Relaxed point defects in CdLi4Ge2TeSe6 (C2)

Each is one defect in a periodic cell, named by the atoms that it adds and removes. Nearby atoms may have rearranged, and its site needn't be the most stable one. Unless it was free, the lattice is the bulk crystal's, which may come from another functional.

Li in place of one Se atom (Cd4Ge8Li17Se23Te4, charge +3), loosely relaxed in r2SCAN:
56
Lattice="1.3459 5.9814 -9.1158 1.3459 -5.9814 -9.1158 -12.8958 0 0.0824" pbc="T T T"
Li -1.104 -0.024 -16.958
Se -3.129 1.353 -16.128
Ge -5.105 0.287 -15.507
Se -0.672 -1.667 -15.136
Se -6.942 1.513 -14.745
Li -8.739 -0.239 -14.144
Te -4.548 -1.492 -13.568
Te -10.833 1.473 -13.564
Li 0.012 -0.336 -13.115
Li -6.299 2.615 -12.598
Se -8.275 -1.719 -12.178
Se -1.805 1.284 -12.175
Ge -3.191 -0.409 -11.742
Ge -10.212 -2.864 -11.561
Ge -10.127 3.048 -11.585
Se 0.876 4.36 -11.186
Se -5.655 -4.651 -11.047
Se 0.865 -1.493 -11.039
Li -1.017 -3.046 -10.371
Li -1.055 2.969 -10.333
Li -8.078 -0.331 -10.171
Se -9.508 -4.425 -9.915
Se -3.092 4.504 -9.891
Se -9.383 1.729 -9.755
Se -3.006 -1.458 -9.736
Cd -11.528 -5.951 -9.068
Cd -5.113 -3.023 -9.052
Cd -11.414 0.167 -8.939
Cd -5.005 3.595 -8.42
Se -0.584 -4.361 -8.306
Se -0.591 1.645 -8.287
Se -7.096 -1.495 -8.171
Se -7.278 4.766 -8.026
Li -9.147 -3.234 -7.808
Li -2.403 0.044 -7.716
Li -9.093 2.946 -7.54
Se -4.54 1.364 -7.131
Se -11.032 4.438 -6.954
Se -10.905 -1.593 -6.929
Ge 0.065 -2.922 -6.541
Ge -6.4 0.061 -6.51
Ge -0.054 3.161 -6.549
Se -1.843 -1.698 -6.021
Se -8.386 1.118 -5.895
Li -8.542 -1.775 -5.577
Li -3.547 -3.285 -5.145
Li -3.627 2.593 -5.091
Li -10.463 -0.142 -4.851
Te -5.661 -1.497 -4.48
Te 0.482 1.617 -4.494
Li -1.499 -0.342 -3.961
Li -8.011 2.533 -3.854
Se -9.534 -1.722 -3.081
Se -3.165 1.284 -3.004
Ge -5.073 0.097 -2.448
Li -8.969 -0.09 -1.238

Li in place of one Se atom (Cd4Ge8Li17Se23Te4, charge -1), loosely relaxed in r2SCAN:
56
Lattice="1.3459 5.9814 -9.1158 1.3459 -5.9814 -9.1158 -12.8958 0 0.0824" pbc="T T T"
Li -1.272 0.049 -16.805
Ge -5.155 0.103 -15.555
Se -7.038 1.364 -14.947
Li -8.765 -0.269 -14.149
Li 1.237 -1.537 -13.958
Te -4.454 -1.412 -13.589
Te 1.775 1.625 -13.563
Li -6.598 -3.124 -13.098
Li -6.569 2.655 -12.865
Se -8.313 -1.586 -12.05
Li -0.473 0.822 -11.82
Ge -3.458 0.318 -11.648
Ge -10.259 3.173 -11.45
Ge -10.12 -2.955 -11.446
Se 0.771 -1.625 -11.297
Se -5.805 -4.524 -11.16
Se 0.831 4.621 -11.064
Se -5.581 1.397 -11.009
Li -1.25 -2.98 -10.416
Li -7.648 0.11 -10.311
Se -3.188 -1.475 -9.971
Se -3.28 4.803 -9.836
Se -9.647 1.683 -9.719
Li -1.044 3.787 -9.682
Se -9.439 -4.22 -9.547
Se -1.033 1.406 -9.426
Cd 1.19 0.031 -9.217
Cd -5.222 -2.888 -9.13
Cd -5.186 3.075 -9.029
Cd -11.437 -5.779 -8.823
Se -0.711 -4.275 -8.26
Se -7.203 -1.324 -8.255
Se -7.167 4.686 -8.248
Li -2.65 -0.002 -8.058
Li -9.091 3.135 -7.639
Li -9.035 -2.861 -7.491
Se -4.624 -4.524 -7.025
Se -11.11 -1.459 -6.98
Se -4.587 1.38 -7.021
Ge 0.004 2.491 -7.038
Se -11.152 4.417 -6.917
Ge -0.115 -2.763 -6.54
Ge -6.523 0.146 -6.528
Se -1.923 3.928 -6.503
Se -1.928 -1.413 -5.997
Se -8.431 1.355 -5.958
Li -3.837 -2.865 -5.384
Li -3.733 2.821 -5.145
Li -10.156 -0.2 -4.961
Te -5.937 -1.415 -4.459
Te -12.127 1.582 -4.325
Li -1.364 -0.078 -3.925
Se -3.274 1.369 -3.113
Se -9.676 -1.695 -2.987
Ge -5.203 0.214 -2.52
Li -9.073 0.029 -1.206

Li in place of one Se atom (Cd4Ge8Li17Se23Te4, charge -3), relaxed in r2SCAN:
56
Lattice="1.3459 5.9814 -9.1158 1.3459 -5.9814 -9.1158 -12.8958 0 0.0824" pbc="T T T"
Li -1.249 0.089 -16.866
Ge -4.825 -0.063 -16.05
Se -6.949 1.013 -15.262
Se -0.585 -1.735 -15.207
Li -9.042 -0.101 -14.288
Te -4.356 -1.546 -13.633
Te 1.874 1.559 -13.57
Li -6.636 2.584 -13.276
Li -0.161 -0.286 -13.179
Li -6.453 -3.284 -12.839
Se -8.356 -1.647 -12.343
Se -1.897 1.299 -12.147
Ge -10.23 -2.951 -11.748
Ge -3.809 0.035 -11.658
Se 0.771 -1.689 -11.292
Ge -10.01 3.085 -11.309
Se -5.782 1.286 -11.223
Se 0.754 4.489 -11.176
Se -5.741 -4.617 -10.863
Li -1.208 3.071 -10.374
Li -1.191 -2.972 -10.32
Li -7.818 -0.105 -10.335
Se -9.484 -4.346 -9.974
Se -3.08 -1.298 -9.817
Se -3.294 4.57 -9.789
Cd -10.718 0.153 -9.521
Cd 1.316 -5.852 -9.228
Cd -5.476 3.038 -9.213
Cd -4.99 -2.862 -8.896
Se -7.815 4.038 -8.847
Se -0.477 1.579 -8.47
Se -0.664 -4.358 -8.287
Li -9.557 2.376 -8.349
Se -7.115 -1.356 -8.196
Li -2.431 0.122 -7.818
Li -9.061 -3.123 -7.703
Se -11.055 -1.63 -7.282
Se -4.571 1.494 -7.131
Se -10.984 4.302 -7.133
Se -4.351 -4.311 -6.845
Ge -0.032 3.024 -6.701
Ge 0.057 -2.882 -6.514
Ge -6.443 0.193 -6.516
Li -8.395 4.186 -6.378
Se -1.813 -1.526 -6.013
Se -8.326 1.474 -5.928
Li -10.124 -0.287 -5.421
Li -3.657 2.693 -5.076
Li -3.481 -3.037 -4.944
Te 0.676 1.439 -4.704
Te -5.791 -1.403 -4.492
Li -1.474 -0.184 -3.92
Se -9.663 -1.665 -3.471
Se -3.29 1.335 -2.978
Ge -5.194 0.111 -2.405
Li -9.129 -0.241 -1.537

Li in place of one Se atom (Cd4Ge8Li17Se23Te4, charge +2, atomic moments summing to 0.6 μB), relaxed in r2SCAN:
56
Lattice="1.3459 5.9814 -9.1158 1.3459 -5.9814 -9.1158 -12.8958 0 0.0824" pbc="T T T"
Li -1.126 0.039 -16.915
Ge -5.093 0.212 -15.507
Se -0.638 -1.691 -15.167
Se -6.951 1.448 -14.76
Li -8.768 -0.257 -14.151
Te -4.417 -1.485 -13.625
Te -10.878 1.449 -13.559
Li -0.102 -0.385 -13.086
Li -6.511 -3.303 -13.016
Li -6.285 2.441 -12.557
Se -8.27 -1.712 -12.178
Se -1.753 1.295 -12.187
Ge -10.201 -2.879 -11.577
Ge -3.662 0.086 -11.616
Ge -10.124 3.009 -11.588
Se 0.908 4.357 -11.165
Se -5.656 -4.611 -11.054
Se 0.865 -1.528 -11.046
Li -1.129 -2.974 -10.383
Li -1.092 2.957 -10.409
Li -8.031 -0.334 -10.161
Se -9.496 -4.441 -9.929
Se -3.079 -1.381 -9.85
Se -3.086 4.542 -9.837
Se -9.398 1.689 -9.747
Cd -11.527 -5.937 -9.05
Cd -5.061 -2.945 -9.055
Cd -11.433 0.125 -8.941
Cd -4.993 3.551 -8.397
Se -0.578 -4.328 -8.317
Se -0.601 1.625 -8.324
Se -7.126 -1.501 -8.128
Se -7.261 4.766 -8.111
Li -9.142 -3.269 -7.804
Li -2.439 -0.037 -7.808
Li -9.027 2.944 -7.556
Se -4.531 1.334 -7.088
Se -4.512 -4.579 -7.013
Se -11.008 4.407 -6.977
Se -10.886 -1.611 -6.914
Ge -0.033 3.125 -6.585
Ge 0.068 -2.922 -6.523
Ge -6.414 0.056 -6.474
Se -1.817 -1.669 -6.008
Se -8.372 1.156 -5.851
Li -8.49 -1.894 -5.558
Li -3.507 -3.285 -5.107
Li -3.593 2.602 -5.072
Li -10.384 -0.152 -4.837
Te 0.509 1.587 -4.518
Te -5.668 -1.51 -4.449
Li -1.481 -0.345 -3.932
Se -9.498 -1.8 -3.077
Se -3.167 1.265 -2.987
Ge -5.093 0.099 -2.42
Li -8.942 -0.088 -1.291

Li in place of one Se atom (Cd4Ge8Li17Se23Te4, charge -2, atomic moments summing to 0.6 μB), relaxed in r2SCAN:
56
Lattice="1.3459 5.9814 -9.1158 1.3459 -5.9814 -9.1158 -12.8958 0 0.0824" pbc="T T T"
Li -1.25 0.025 -16.842
Ge -5.17 0.12 -15.57
Se -7.042 1.395 -14.964
Li -8.832 -0.158 -14.073
Li 1.279 -1.492 -13.92
Te -4.44 -1.4 -13.61
Te 1.728 1.473 -13.377
Li -6.556 -3.103 -13.049
Li -6.577 2.676 -12.873
Se -8.323 -1.603 -12.042
Li -0.495 0.742 -11.791
Ge -3.465 0.335 -11.638
Ge -10.277 3.106 -11.451
Ge -10.131 -2.983 -11.446
Se 0.758 -1.69 -11.266
Se -5.815 -4.539 -11.128
Se -5.617 1.382 -11.025
Se 0.849 4.615 -11.048
Li -1.254 -3.037 -10.413
Li -7.69 0.1 -10.292
Se -3.177 -1.47 -9.984
Se -3.282 4.767 -9.869
Se -9.609 1.712 -9.652
Se -9.435 -4.246 -9.554
Li -1.013 3.809 -9.638
Se -1.035 1.416 -9.437
Cd 1.214 0.068 -9.255
Cd -5.194 -2.883 -9.115
Cd -5.226 3.084 -9.064
Cd -11.488 -5.772 -8.819
Se -0.755 -4.342 -8.342
Se -7.191 4.695 -8.258
Se -7.175 -1.314 -8.244
Li -2.613 0.002 -8.051
Li -9.09 3.133 -7.6
Li -9.072 -2.813 -7.528
Se -11.068 -1.356 -7.071
Se -4.573 1.406 -7.064
Se -4.611 -4.54 -7.03
Ge 0.074 2.522 -7.011
Se -11.104 4.455 -6.871
Ge -0.102 -2.769 -6.538
Ge -6.501 0.172 -6.528
Se -1.871 3.947 -6.473
Se -1.987 -1.366 -6.017
Se -8.377 1.395 -5.906
Li -3.817 -2.844 -5.409
Li -3.725 2.831 -5.196
Li -10.138 -0.217 -5.034
Te -5.935 -1.415 -4.469
Te -12.122 1.541 -4.322
Li -1.405 -0.117 -3.921
Se -3.312 1.392 -3.157
Se -9.708 -1.72 -3.037
Ge -5.209 0.216 -2.526
Li -9.109 -0.014 -1.257

Li in place of one Te atom (Cd4Ge8Li17Se24Te3, charge +1), relaxed in r2SCAN:
56
Lattice="1.3459 5.9814 -9.1158 1.3459 -5.9814 -9.1158 -12.8958 0 0.0824" pbc="T T T"
Li -1.222 0.098 -16.829
Ge -5.094 0.194 -15.675
Se -0.468 -1.673 -15.06
Li 1.447 -0.057 -15.145
Se -7.049 1.329 -15.082
Li -8.08 -0.852 -14.406
Te -4.438 -1.376 -13.628
Li -6.539 2.821 -13.107
Li -6.5 -3.257 -12.993
Li -0.886 -1.009 -12.642
Se -1.789 1.3 -12.189
Se -8.295 -1.706 -12.106
Ge -10.367 3.299 -12.044
Ge -3.76 0.196 -11.588
Ge -10.181 -2.944 -11.545
Se 0.731 4.534 -11.163
Se -5.645 1.528 -11.117
Se -5.717 -4.544 -11.041
Se 0.791 -1.74 -10.996
Li -7.69 0.126 -10.471
Li -1.185 3.048 -10.453
Se -9.745 1.671 -10.337
Li -1.135 -3.093 -9.963
Se -3.105 -1.305 -9.857
Se -3.01 4.759 -9.865
Se -9.485 -4.327 -9.756
Cd 1.345 0.138 -9.183
Cd -5.185 -2.797 -9.083
Cd -5.016 3.18 -9.087
Cd -11.525 -5.807 -9.018
Se -0.706 1.632 -8.359
Se -7.164 -1.2 -8.308
Se -7.072 4.678 -8.298
Li -9.055 2.955 -8.139
Se -0.433 -4.298 -7.711
Li -9.012 -2.876 -7.677
Li -2.502 -0.062 -7.724
Se -4.451 1.446 -7.119
Se -4.557 -4.445 -7.032
Se -11.036 4.327 -7.023
Se -10.932 -1.391 -6.923
Ge -6.417 0.251 -6.58
Ge 0.007 2.926 -6.536
Se -8.253 1.596 -6.085
Ge 0.236 -2.626 -5.928
Se -1.846 -1.558 -5.79
Li -9.886 -0.033 -5.131
Li -3.728 2.742 -5.145
Li -3.648 -3.165 -5.029
Te -5.767 -1.302 -4.523
Te -12.191 1.436 -4.424
Li -1.603 -0.035 -3.834
Se -9.671 -1.567 -3.168
Se -3.265 1.599 -2.941
Ge -5.109 0.244 -2.468
Li -9.03 -0.016 -1.269

Li in place of one Te atom (Cd4Ge8Li17Se24Te3, charge +3), loosely relaxed in r2SCAN:
56
Lattice="1.3459 5.9814 -9.1158 1.3459 -5.9814 -9.1158 -12.8958 0 0.0824" pbc="T T T"
Li -1.517 -0.028 -16.919
Ge -5.135 0.198 -15.644
Li 1.233 0.094 -15.317
Se -0.558 -1.612 -15.12
Se -7.075 1.367 -15.062
Li -8.308 -0.584 -14.208
Te -4.434 -1.38 -13.631
Li -6.412 2.715 -13.083
Li -6.495 -3.252 -13.024
Li -0.736 -0.864 -12.746
Se -1.754 1.325 -12.215
Se -8.206 -1.662 -12.034
Ge -3.712 0.185 -11.62
Ge -10.131 -2.837 -11.53
Se -5.564 -4.494 -11.101
Se -5.58 1.5 -11.1
Ge -9.949 3.392 -11.07
Se 0.86 4.336 -11.109
Se 0.86 -1.577 -11.016
Li -1.215 -3.021 -10.408
Li -7.478 0.063 -10.364
Li -1.22 2.952 -10.393
Se -3.034 -1.296 -9.878
Se -3.008 4.678 -9.91
Se -9.461 -4.351 -9.835
Se -9.406 1.67 -9.677
Cd -11.471 -5.794 -9.095
Cd -5.122 -2.778 -9.103
Cd 1.34 0.23 -9.146
Cd -5.081 3.194 -9.094
Se -7.149 -1.274 -8.276
Se -0.701 1.632 -8.287
Se -7.121 4.705 -8.277
Se -0.704 -4.381 -8.22
Li -8.943 -2.987 -7.763
Li -2.699 0.075 -7.783
Li -8.939 3.106 -7.567
Se -4.618 -4.448 -7.052
Se -4.611 1.505 -7.066
Ge -0.175 -2.473 -7.016
Se -11 -1.559 -7.004
Se -11.104 4.527 -6.952
Ge -6.485 0.179 -6.527
Ge -0.03 3.05 -6.535
Se -1.947 -1.623 -5.939
Se -8.41 1.339 -5.904
Li -3.745 -3.277 -5.061
Li -3.746 2.736 -5.11
Li -10.166 -0.179 -4.998
Te -5.746 -1.382 -4.525
Te -12.2 1.587 -4.421
Li -1.341 -0.186 -3.935
Se -3.107 1.363 -3.107
Se -9.56 -1.672 -3.043
Ge -5.037 0.178 -2.52
Li -8.834 0.08 -1.255

Li in place of one Te atom (Cd4Ge8Li17Se24Te3, charge -1), relaxed in r2SCAN:
56
Lattice="1.3459 5.9814 -9.1158 1.3459 -5.9814 -9.1158 -12.8958 0 0.0824" pbc="T T T"
Li -1.14 0.081 -17.011
Se -9.81 -1.273 -15.982
Ge -5.07 0.221 -15.672
Se -0.606 -1.593 -15.16
Se -6.984 1.419 -15.08
Li -7.952 -0.772 -14.424
Te -4.425 -1.383 -13.638
Li -10.822 0.753 -13.62
Li -6.545 2.861 -13.062
Li -6.49 -3.25 -12.93
Li -0.853 -0.712 -12.886
Se -1.883 1.429 -12.185
Se -8.245 -1.588 -12.127
Ge -10.217 2.75 -11.78
Ge -10.182 -2.812 -11.633
Ge -3.789 0.218 -11.599
Se 0.955 -1.271 -11.293
Se 0.862 4.326 -11.205
Se -5.733 1.454 -11.135
Se -5.638 -4.514 -10.991
Li -1.054 -2.839 -10.517
Li -1.129 3.085 -10.385
Li -7.718 0.072 -10.266
Se -9.603 -4.252 -9.858
Se -3.032 -1.25 -9.899
Se -3.119 4.664 -9.914
Se -9.464 1.729 -9.634
Cd -5.213 3.183 -9.158
Cd -5.006 -2.797 -9.01
Cd -11.361 0.116 -8.843
Se -0.737 -4.245 -8.53
Se -0.599 1.713 -8.3
Se -7.18 4.733 -8.258
Se -7.095 -1.321 -8.241
Li -9.08 -2.896 -7.756
Li -2.469 0.023 -7.707
Li -9.152 3.132 -7.656
Se -4.577 1.472 -7.165
Se -4.477 -4.518 -7.024
Se -11.074 -1.651 -6.945
Ge -6.474 0.211 -6.534
Ge -0.018 3.16 -6.53
Ge 0.009 -3.237 -6.374
Se -1.879 -1.738 -6.054
Se -8.368 1.411 -5.881
Li -3.708 2.733 -5.224
Li -3.666 -3.115 -5.089
Li -10.049 -0.389 -5.053
Te 0.672 1.564 -4.56
Te -5.78 -1.345 -4.521
Li -1.505 -0.389 -3.982
Se -3.188 1.406 -3.159
Se -9.668 -1.738 -2.978
Ge -5.084 0.21 -2.505
Li -9.092 0.027 -1.328
Cd -0.189 0.126 -0.206

Li in place of one Te atom (Cd4Ge8Li17Se24Te3, charge -3), relaxed in r2SCAN:
56
Lattice="1.3459 5.9814 -9.1158 1.3459 -5.9814 -9.1158 -12.8958 0 0.0824" pbc="T T T"
Li -1.035 -0.009 -17.01
Se -9.509 -0.745 -15.763
Ge -4.952 0.271 -15.702
Se -0.697 -1.724 -15.267
Se -6.702 1.638 -15.037
Li -7.57 -0.615 -14.381
Li -10.188 0.872 -13.909
Te -4.507 -1.394 -13.671
Li -0.486 -0.502 -13.175
Li -6.636 -3.242 -12.932
Li -6.499 2.884 -12.888
Se -1.98 1.368 -12.334
Se -8.305 -1.5 -12.13
Ge -10.221 -2.842 -11.704
Ge -10.33 2.736 -11.657
Ge -3.821 0.142 -11.614
Se 0.865 -1.389 -11.27
Se -5.71 -4.603 -11.072
Se -5.731 1.409 -11.04
Se 0.828 4.336 -10.963
Li -1.092 -2.897 -10.563
Li -1.175 2.904 -10.441
Li -7.849 0.121 -10.234
Se -3.131 -1.406 -9.966
Se -9.518 -4.189 -9.867
Se -3.11 4.623 -9.948
Se -9.605 1.739 -9.49
Cd 1.337 -5.787 -9.087
Cd -5.17 -2.85 -9.113
Cd -5.139 3.149 -9.058
Cd 1.253 0.112 -8.972
Se -0.732 -4.217 -8.512
Se -1.021 1.34 -8.534
Se -7.169 -1.309 -8.27
Se -7.13 4.732 -8.222
Li -9.118 -2.885 -7.751
Li -2.631 -0.261 -7.677
Li -9.342 3.333 -7.566
Se -4.362 -4.529 -7.176
Se -4.61 1.378 -7.104
Se -11.077 -1.609 -6.952
Ge 0.045 3.103 -6.917
Ge -6.565 0.194 -6.525
Ge 0.058 -3.24 -6.354
Se -1.822 -1.769 -5.856
Se -8.455 1.4 -5.887
Li -3.728 -3.134 -5.19
Li -3.729 2.745 -5.205
Li -10.184 -0.357 -4.969
Te 0.658 1.538 -4.558
Te -5.826 -1.389 -4.53
Li -1.35 -0.366 -3.82
Se -3.212 1.361 -3.18
Se -9.726 -1.792 -2.937
Ge -5.092 0.163 -2.534
Li -9.143 -0.028 -1.306

Li in place of one Te atom (Cd4Ge8Li17Se24Te3, charge +2, atomic moments summing to 0.6 μB), relaxed in r2SCAN:
56
Lattice="1.3459 5.9814 -9.1158 1.3459 -5.9814 -9.1158 -12.8958 0 0.0824" pbc="T T T"
Li -1.456 -0.01 -16.932
Ge -5.125 0.184 -15.634
Li 1.273 0.094 -15.39
Se -0.518 -1.601 -15.102
Se -7.034 1.386 -15.032
Li -8.365 -0.491 -14.147
Te -4.429 -1.387 -13.618
Li -6.447 2.814 -13.061
Li -6.5 -3.243 -13.022
Li -0.652 -0.765 -12.747
Se -1.797 1.349 -12.168
Se -8.221 -1.667 -12.023
Ge -3.744 0.183 -11.599
Ge -10.144 -2.853 -11.505
Ge -10.11 3.044 -11.547
Se -5.609 -4.523 -11.092
Se -5.64 1.471 -11.108
Se 0.822 4.339 -11.138
Se 0.855 -1.577 -10.991
Li -1.221 -2.992 -10.404
Li -1.185 3.012 -10.374
Li -7.602 0.081 -10.313
Se -3.058 -1.295 -9.855
Se -3.05 4.677 -9.906
Se -9.463 -4.327 -9.784
Se -9.41 1.734 -9.677
Cd -5.12 -2.818 -9.099
Cd -11.447 0.257 -9.061
Cd -5.129 3.182 -9.127
Se -7.117 -1.292 -8.263
Se -0.657 1.637 -8.276
Se -7.128 4.711 -8.266
Se -0.647 -4.372 -8.239
Li -2.661 0.097 -7.778
Li -8.951 -2.961 -7.719
Li -8.962 3.114 -7.612
Se -4.592 1.519 -7.084
Se -4.592 -4.474 -7.04
Ge -0.158 -2.475 -6.997
Se -10.999 -1.528 -6.963
Se -11.075 4.534 -6.922
Ge -6.455 0.177 -6.528
Ge 0.012 3.04 -6.511
Se -1.947 -1.622 -5.938
Se -8.374 1.351 -5.919
Li -3.719 -3.288 -5.059
Li -3.732 2.767 -5.126
Li -10.067 -0.201 -4.935
Te -5.705 -1.375 -4.534
Te -12.188 1.549 -4.396
Li -1.395 -0.196 -3.869
Se -3.156 1.407 -3.099
Se -9.578 -1.677 -3.009
Ge -5.06 0.18 -2.52
Li -8.921 0.036 -1.267
Cd -12.779 0.064 -0.072

Li in place of one Ge atom (Cd4Ge7Li17Se24Te4, charge -3), loosely relaxed in r2SCAN:
56
Lattice="1.3459 5.9814 -9.1158 1.3459 -5.9814 -9.1158 -12.8958 0 0.0824" pbc="T T T"
Li -1.294 0.02 -16.832
Se -3.248 1.416 -16.031
Ge -5.139 0.047 -15.534
Se -7.045 1.37 -15.099
Se -0.598 -1.588 -14.992
Li -8.633 -0.288 -14.15
Li -2.08 2.415 -13.898
Te -10.697 1.623 -13.695
Te -4.455 -1.345 -13.529
Li -6.391 -3.207 -13.099
Li 0.145 -0.166 -13.112
Li -6.648 2.764 -12.97
Se -8.233 -1.705 -12.121
Se -1.309 1.237 -11.812
Ge -10.225 3.221 -11.653
Ge -10.117 -2.962 -11.592
Se 0.784 -1.807 -11.299
Li -3.578 0.265 -11.339
Se -5.653 -4.543 -11.081
Se -5.729 1.505 -11.131
Se 0.808 4.555 -11.125
Li -1.252 -3.119 -10.369
Li -7.604 0.124 -10.364
Li -1.205 3.188 -10.403
Cd 0.708 0.456 -9.872
Se -9.751 1.664 -9.929
Se -9.437 -4.329 -9.769
Se -2.933 -1.498 -9.759
Se -3.166 4.683 -9.829
Cd -5.284 3.032 -9.175
Cd -4.888 -2.883 -8.993
Cd -11.424 -5.873 -8.946
Se -0.637 -4.45 -8.287
Se -7.07 -1.369 -8.296
Se -7.188 4.672 -8.283
Se -0.898 1.809 -8.242
Li -9.003 2.926 -7.771
Li -9.07 -2.855 -7.708
Li -2.61 -0.178 -7.745
Se -11.213 -1.405 -7.357
Se -4.533 1.392 -7.083
Se -10.993 4.363 -6.946
Ge 0.004 -2.832 -6.658
Ge -6.395 0.068 -6.537
Ge -0.082 3.152 -6.501
Se -8.31 1.285 -5.95
Se -1.92 -1.778 -5.877
Li -10.168 -0.308 -5.362
Li -3.874 2.841 -5.122
Te -5.76 -1.521 -4.498
Te -12.167 1.483 -4.534
Li -1.441 -0.199 -3.994
Se -9.73 -1.476 -3.161
Se -3.252 1.32 -3.161
Ge -5.137 0.107 -2.511
Li -8.936 0.003 -1.268

Li in place of one Ge atom (Cd4Ge7Li17Se24Te4, charge -2, atomic moments summing to 0.6 μB), loosely relaxed in r2SCAN:
56
Lattice="1.3459 5.9814 -9.1158 1.3459 -5.9814 -9.1158 -12.8958 0 0.0824" pbc="T T T"
Li -1.302 0.018 -16.846
Ge -5.144 0.114 -15.646
Se -7.044 1.4 -15.119
Se -0.574 -1.628 -15.049
Li -8.632 -0.245 -14.126
Li -2.275 2.372 -13.924
Te -4.44 -1.344 -13.687
Te -10.793 1.562 -13.623
Li -6.386 -3.186 -13.181
Li 0.062 -0.277 -13.083
Li -6.673 2.803 -13.012
Se -8.202 -1.706 -12.123
Se -1.487 1.066 -11.762
Ge -10.086 -2.947 -11.581
Ge -10.255 3.169 -11.599
Li -3.9 0.23 -11.491
Se 0.845 -1.742 -11.235
Se -5.586 -4.458 -11.118
Se -5.865 1.576 -11.126
Se 0.732 4.457 -11.128
Li -1.171 -3.075 -10.41
Li -7.666 0.135 -10.366
Li -1.262 3.06 -10.323
Se -9.716 1.668 -9.852
Se -9.463 -4.36 -9.789
Se -2.737 -1.284 -9.777
Se -3.158 4.681 -9.843
Cd 0.99 0.194 -9.415
Cd -5.303 3.07 -9.172
Cd -4.829 -2.749 -9.122
Cd -11.478 -5.901 -9.005
Se -7.208 4.733 -8.358
Se -0.661 -4.433 -8.316
Se -7.015 -1.347 -8.337
Se -0.791 1.729 -8.218
Li -8.997 -2.888 -7.756
Li -8.976 2.987 -7.755
Li -2.56 -0.075 -7.636
Se -11.145 -1.508 -7.203
Se -4.535 1.432 -7.088
Se -4.589 -4.492 -7.032
Se -10.971 4.417 -6.949
Ge -0.026 -2.9 -6.614
Ge -6.387 0.094 -6.561
Ge -0.014 3.153 -6.509
Se -8.333 1.265 -5.998
Se -1.965 -1.834 -5.874
Li -10.148 -0.294 -5.263
Li -3.828 2.834 -5.124
Te -5.778 -1.49 -4.503
Te -12.157 1.507 -4.502
Li -1.437 -0.226 -4
Se -3.2 1.335 -3.151
Se -9.775 -1.525 -3.115
Ge -5.095 0.13 -2.519
Li -8.91 0.064 -1.325

Cd in place of one Se atom (Cd5Ge8Li16Se23Te4, charge +2), relaxed in r2SCAN:
56
Lattice="1.3459 5.9814 -9.1158 1.3459 -5.9814 -9.1158 -12.8958 0 0.0824" pbc="T T T"
Li -1.112 0.043 -16.893
Ge -5.053 0.148 -15.577
Se -0.617 -1.688 -15.14
Se -6.937 1.381 -14.806
Li -8.78 -0.303 -14.145
Te -4.358 -1.429 -13.63
Te 2.013 1.409 -13.642
Li -6.448 -3.239 -13.031
Li -0.19 -0.347 -13.022
Cd -5.929 2.174 -12.357
Se -8.269 -1.721 -12.155
Se -1.849 1.349 -12.211
Ge -3.948 0.405 -11.715
Ge -10.211 -2.887 -11.568
Ge -10.087 2.926 -11.567
Se 0.986 4.349 -11.212
Se -5.639 -4.607 -11.077
Se 0.846 -1.547 -11.034
Li -1.078 2.965 -10.466
Li -1.316 -2.815 -10.367
Li -7.952 -0.319 -10.162
Se -3.325 -1.138 -9.96
Se -9.486 -4.47 -9.946
Se -3.078 4.536 -9.809
Se -9.41 1.625 -9.708
Cd -11.543 -5.943 -9.066
Cd -5.102 -2.874 -9.097
Cd -11.467 0.081 -8.91
Cd -5.013 3.483 -8.451
Se -0.585 -4.3 -8.357
Se -0.61 1.638 -8.338
Se -7.268 4.733 -8.174
Se -7.173 -1.488 -8.077
Li -2.508 0.003 -7.862
Li -9.171 -3.244 -7.841
Li -9.02 2.922 -7.538
Se -4.528 -4.554 -7.086
Se -4.557 1.359 -6.999
Se -11.004 4.399 -6.999
Se -10.881 -1.628 -6.872
Ge -0.028 3.12 -6.585
Ge 0.064 -2.939 -6.529
Ge -6.447 0.071 -6.435
Se -1.814 -1.657 -6.064
Se -8.395 1.155 -5.787
Li -8.441 -1.971 -5.542
Li -3.455 -3.314 -5.17
Li -3.578 2.638 -4.999
Li -10.353 -0.216 -4.779
Te 0.534 1.574 -4.523
Te -5.577 -1.5 -4.449
Li -1.478 -0.353 -3.964
Se -9.363 -1.962 -3.016
Se -3.127 1.265 -2.918
Ge -5.064 0.107 -2.381
Li -8.9 -0.091 -1.311

Cd in place of one Se atom (Cd5Ge8Li16Se23Te4, charge +4), loosely relaxed in r2SCAN:
56
Lattice="1.3459 5.9814 -9.1158 1.3459 -5.9814 -9.1158 -12.8958 0 0.0824" pbc="T T T"
Li -1.185 0.069 -16.998
Ge -4.917 0.159 -15.68
Se -0.509 -1.772 -15.396
Se -6.979 1.163 -15.155
Li -7.106 -1.588 -14.857
Li -9.005 0.065 -13.974
Te 1.567 1.426 -13.801
Te -4.298 -1.478 -13.705
Li -6.218 2.58 -13.265
Li -0.472 -0.537 -13.21
Li -6.327 -3.357 -12.973
Se -8.174 -1.704 -12.396
Se -1.859 1.309 -12.292
Ge -10.087 -2.909 -11.769
Ge -3.749 0.129 -11.658
Ge -10.931 2.917 -11.703
Se 0.999 -1.476 -11.323
Se -5.669 1.408 -11.171
Se -5.56 -4.519 -11.029
Se -8.987 2.279 -10.688
Li -1.131 -2.828 -10.56
Li -1.313 3.009 -10.562
Li -7.535 -0.151 -10.522
Se -9.443 -4.382 -10.031
Se -3.046 -1.285 -9.925
Se -3.04 4.674 -9.926
Cd 1.354 -5.707 -9.205
Cd -4.96 3.044 -9.196
Cd -5.042 -2.773 -9.059
Cd 1.206 -0.444 -8.951
Se -0.28 1.664 -8.615
Se -0.702 -4.262 -8.491
Se -6.929 4.682 -8.368
Se -7.158 -1.303 -8.316
Cd -9.096 3.019 -8.175
Li -2.39 0.219 -8.021
Li -8.892 -3.148 -7.849
Se -4.456 -4.455 -7.057
Se -4.453 1.453 -7.146
Se -10.961 4.571 -7.056
Se -10.908 -1.88 -6.863
Ge -0.161 -2.877 -6.673
Ge -6.357 0.191 -6.671
Ge 0.092 3.055 -6.723
Se -1.993 -1.552 -6.255
Se -8.259 1.542 -6.109
Li -10.122 0.035 -5.494
Li -3.547 2.672 -5.173
Li -3.683 -3.088 -5.089
Te 0.667 1.502 -4.687
Te -5.838 -1.297 -4.56
Li -1.612 -0.159 -4.272
Se -3.121 1.38 -3.087
Ge -5.029 0.189 -2.513
Se -0.758 -1.348 -2.174
Li -8.82 0.064 -1.28
